Relaxed structures from a DFT study of RuO3 adsorbed on Al-terminated RuAl(100) precovered with 16.7 O per nm²

They can include metastable forms and reference structures, such as a clean host or a free molecule. Learned potentials proposed many of the starting structures, and made any amorphous part.

A slab (Al48O21Ru37, net moment 0.2 μB), relaxed in rev-vdW-DF2 with the first 48 atoms held:
106
Lattice="10.7907 0 0 -4.1503 9.9606 0 0 0 25" pbc="T T F"
Al 0 0 6
Al 4.15 0.83 6
Al 8.3 1.66 6
Al 1.66 2.49 6
Al 5.81 3.32 6
Al -0.83 4.15 6
Al 3.32 4.98 6
Al 7.471 5.81 6
Al 0.83 6.64 6
Al 4.98 7.471 6
Al -1.66 8.3 6
Al 2.49 9.131 6
Ru 2.075 0.415 7.496
Ru 6.225 1.245 7.496
Ru -0.415 2.075 7.496
Ru 3.735 2.905 7.496
Ru 7.886 3.735 7.496
Ru 1.245 4.565 7.496
Ru 5.395 5.395 7.496
Ru -1.245 6.225 7.496
Ru 2.905 7.056 7.496
Ru 7.055 7.886 7.496
Ru 0.415 8.716 7.496
Ru 4.565 9.546 7.496
Al 0 0 8.993
Al 4.15 0.83 8.993
Al 8.3 1.66 8.993
Al 1.66 2.49 8.993
Al 5.81 3.32 8.993
Al -0.83 4.15 8.993
Al 3.32 4.98 8.993
Al 7.471 5.81 8.993
Al 0.83 6.64 8.993
Al 4.98 7.471 8.993
Al -1.66 8.3 8.993
Al 2.49 9.131 8.993
Ru 2.075 0.415 10.489
Ru 6.225 1.245 10.489
Ru -0.415 2.075 10.489
Ru 3.735 2.905 10.489
Ru 7.886 3.735 10.489
Ru 1.245 4.565 10.489
Ru 5.395 5.395 10.489
Ru -1.245 6.225 10.489
Ru 2.905 7.056 10.489
Ru 7.055 7.886 10.489
Ru 0.415 8.716 10.489
Ru 4.565 9.546 10.489
Al 0.036 0.025 11.845
Al 4.997 7.445 11.834
Al 8.281 1.663 11.912
Al 5.737 3.276 11.941
Al 2.476 9.173 11.925
Al 4.191 0.822 11.963
Al 1.669 2.554 11.994
Al -0.785 4.184 11.953
Al 7.474 5.907 11.957
Al 0.816 6.577 11.998
Al -1.699 8.227 11.978
Al 3.253 4.89 12.052
Ru 7.807 3.779 13.305
Ru 4.698 9.496 13.343
Ru 2.04 0.349 13.403
Ru -0.396 2.046 13.385
Ru 3.723 2.77 13.438
Ru 5.408 5.428 13.383
Ru 3.003 7.09 13.355
Ru 6.867 8.074 13.424
Ru 0.419 8.695 13.423
Ru 6.255 1.285 13.538
Ru -1.266 6.163 13.491
Ru 1.184 4.584 13.759
O 7.712 0.404 14.747
O 9.09 2.946 14.68
O 6.461 4.446 14.837
O 1.916 7.966 14.847
O 0.788 1.105 14.942
O 4.307 6.417 14.88
O -0.996 9.373 14.912
Al 1.879 2.529 15.324
O -2.177 5.929 15.448
O 3.648 1.958 15.546
Al 5.094 3.264 15.483
Al 3.131 5.152 15.526
Al 0.754 6.727 15.547
Al 4.578 0.428 15.609
Al -1.859 7.805 15.552
Al 10.208 0.009 15.736
O 6.309 2.039 15.717
Al -1.079 4.401 15.665
O 7.12 8.389 15.662
Al 2.92 9.11 15.909
Al 8.116 2.096 16.037
Al 5.548 7.263 16.007
Al 7.262 5.105 16.346
O 4.587 8.66 16.346
O 4.256 4.323 16.526
O -0.467 7.452 16.538
O 9.444 1.211 16.705
O 1.941 5.936 16.662
O 1.518 9.669 16.739
O 8.289 3.768 16.804
O 1.51 2.959 17.013
O 6.305 6.241 17.131
Ru 0.705 4.553 17.415
O -0.238 4.824 18.746

A slab (Al48O21Ru37, net moment 0.5 μB), relaxed in rev-vdW-DF2 with the first 48 atoms held:
106
Lattice="10.7907 0 0 -4.1503 9.9606 0 0 0 25" pbc="T T F"
Al 0 0 6
Al 4.15 0.83 6
Al 8.3 1.66 6
Al 1.66 2.49 6
Al 5.81 3.32 6
Al -0.83 4.15 6
Al 3.32 4.98 6
Al 7.471 5.81 6
Al 0.83 6.64 6
Al 4.98 7.471 6
Al -1.66 8.3 6
Al 2.49 9.131 6
Ru 2.075 0.415 7.496
Ru 6.225 1.245 7.496
Ru -0.415 2.075 7.496
Ru 3.735 2.905 7.496
Ru 7.886 3.735 7.496
Ru 1.245 4.565 7.496
Ru 5.395 5.395 7.496
Ru -1.245 6.225 7.496
Ru 2.905 7.056 7.496
Ru 7.055 7.886 7.496
Ru 0.415 8.716 7.496
Ru 4.565 9.546 7.496
Al 0 0 8.993
Al 4.15 0.83 8.993
Al 8.3 1.66 8.993
Al 1.66 2.49 8.993
Al 5.81 3.32 8.993
Al -0.83 4.15 8.993
Al 3.32 4.98 8.993
Al 7.471 5.81 8.993
Al 0.83 6.64 8.993
Al 4.98 7.471 8.993
Al -1.66 8.3 8.993
Al 2.49 9.131 8.993
Ru 2.075 0.415 10.489
Ru 6.225 1.245 10.489
Ru -0.415 2.075 10.489
Ru 3.735 2.905 10.489
Ru 7.886 3.735 10.489
Ru 1.245 4.565 10.489
Ru 5.395 5.395 10.489
Ru -1.245 6.225 10.489
Ru 2.905 7.056 10.489
Ru 7.055 7.886 10.489
Ru 0.415 8.716 10.489
Ru 4.565 9.546 10.489
Al 4.101 0.794 11.831
Al 5.849 3.376 11.84
Al 3.304 4.945 11.929
Al 0.801 6.618 11.924
Al 2.512 9.175 11.927
Al 8.313 1.603 11.957
Al 1.642 2.521 11.954
Al -0.768 4.136 11.958
Al 7.509 5.878 11.988
Al 5.019 7.5 11.981
Al -1.688 8.231 11.981
Al 6.579 9.896 11.998
Ru 2.825 7.093 13.34
Ru 2.034 0.426 13.365
Ru 5.99 1.411 13.353
Ru 3.939 2.784 13.43
Ru 7.909 3.713 13.372
Ru 5.392 5.352 13.396
Ru -1.151 6.133 13.397
Ru 0.394 8.779 13.405
Ru -0.43 2.039 13.497
Ru 1.273 4.568 13.492
Ru 7.092 7.848 13.602
Ru 4.589 9.481 13.565
O -0.866 9.703 14.72
O 7.221 0.636 14.794
O 3.942 6.193 14.835
O 2.578 3.368 14.875
O 6.782 4.603 14.915
O 1.653 7.936 14.926
O 0.851 1.076 15.018
O 9.037 2.966 14.974
Al 5.338 7.292 15.229
Al 7.878 6.009 15.32
O -1.176 5.496 15.524
Al 5.449 3.63 15.616
Al -0.231 3.976 15.598
Al 0.22 6.852 15.583
Al 3.004 4.924 15.729
Al -2.014 8.651 15.693
O 4.455 8.738 15.717
O 1.306 5.436 15.753
Al 2.691 9.121 15.787
Al 10.219 0.1 15.856
Al 7.948 1.861 15.94
Al 1.916 2.154 16.106
O 6.266 2.346 16.548
O -0.777 7.845 16.58
O 4.343 4.415 16.684
O -3.503 9.039 16.744
O 9.159 1.066 16.83
O 0.624 3.065 16.788
Al 4.974 1.091 16.944
O 3.323 1.48 16.887
O 7.517 6.058 17.107
O 1.762 9.654 17.122
Ru 6.421 7.402 17.597
O 5.124 7.482 18.631

A slab (Al48O18Ru36), relaxed in rev-vdW-DF2 with the first 48 atoms held:
102
Lattice="10.7907 0 0 -4.1503 9.9606 0 0 0 25" pbc="T T F"
Al 0 0 6
Al 4.15 0.83 6
Al 8.3 1.66 6
Al 1.66 2.49 6
Al 5.81 3.32 6
Al -0.83 4.15 6
Al 3.32 4.98 6
Al 7.471 5.81 6
Al 0.83 6.64 6
Al 4.98 7.471 6
Al -1.66 8.3 6
Al 2.49 9.131 6
Ru 2.075 0.415 7.496
Ru 6.225 1.245 7.496
Ru -0.415 2.075 7.496
Ru 3.735 2.905 7.496
Ru 7.886 3.735 7.496
Ru 1.245 4.565 7.496
Ru 5.395 5.395 7.496
Ru -1.245 6.225 7.496
Ru 2.905 7.056 7.496
Ru 7.055 7.886 7.496
Ru 0.415 8.716 7.496
Ru 4.565 9.546 7.496
Al 0 0 8.993
Al 4.15 0.83 8.993
Al 8.3 1.66 8.993
Al 1.66 2.49 8.993
Al 5.81 3.32 8.993
Al -0.83 4.15 8.993
Al 3.32 4.98 8.993
Al 7.471 5.81 8.993
Al 0.83 6.64 8.993
Al 4.98 7.471 8.993
Al -1.66 8.3 8.993
Al 2.49 9.131 8.993
Ru 2.075 0.415 10.489
Ru 6.225 1.245 10.489
Ru -0.415 2.075 10.489
Ru 3.735 2.905 10.489
Ru 7.886 3.735 10.489
Ru 1.245 4.565 10.489
Ru 5.395 5.395 10.489
Ru -1.245 6.225 10.489
Ru 2.905 7.056 10.489
Ru 7.055 7.886 10.489
Ru 0.415 8.716 10.489
Ru 4.565 9.546 10.489
Al 0.037 0.06 11.873
Al 4.129 0.859 11.945
Al 8.277 1.634 11.907
Al 5.813 3.28 11.931
Al 7.451 5.854 11.887
Al 4.997 7.407 11.858
Al -1.763 8.292 11.94
Al 1.707 2.556 12.029
Al -0.762 4.174 11.981
Al 0.808 6.641 12.003
Al 2.407 9.118 11.951
Al 3.354 4.907 12.094
Ru 2.983 7.08 13.295
Ru 7.898 3.663 13.423
Ru -1.405 6.24 13.363
Ru 0.24 8.741 13.37
Ru 4.644 9.438 13.374
Ru 2.02 0.377 13.501
Ru 6.243 1.153 13.467
Ru -0.485 2.044 13.478
Ru 3.835 2.787 13.498
Ru 5.608 5.386 13.456
Ru 6.837 8.127 13.455
Ru 1.197 4.739 13.76
O 7.591 0.13 14.783
O 8.919 2.678 14.767
Al 1.721 2.706 14.878
O 6.603 4.308 14.909
Al 1.1 7.036 15.008
O 0.762 1.157 15.063
O 5.031 6.322 15.149
O 5.01 1.817 15.205
O -0.957 9.419 15.167
O -2.221 6.016 15.341
Al 3.456 5.4 15.375
Al 4.855 0.081 15.521
Al -1.709 7.778 15.493
Al -0.529 5.196 15.729
O 2.723 7.077 15.813
O -3.468 8.391 15.781
Al 5.541 3.288 16.038
Al 6.198 9.942 15.954
Al 3.233 8.816 16.108
O -0.187 6.971 16.259
O 4.038 4.098 16.394
Al 5.981 7.205 16.355
Al 7.649 4.906 16.533
Al 8.767 2.542 16.599
O 4.95 8.648 16.585
O 1.743 9.451 16.743
O -1.441 4.223 16.909
O 9.729 1.211 17.006
O 7.079 3.114 16.963
O 6.729 6.071 17.391
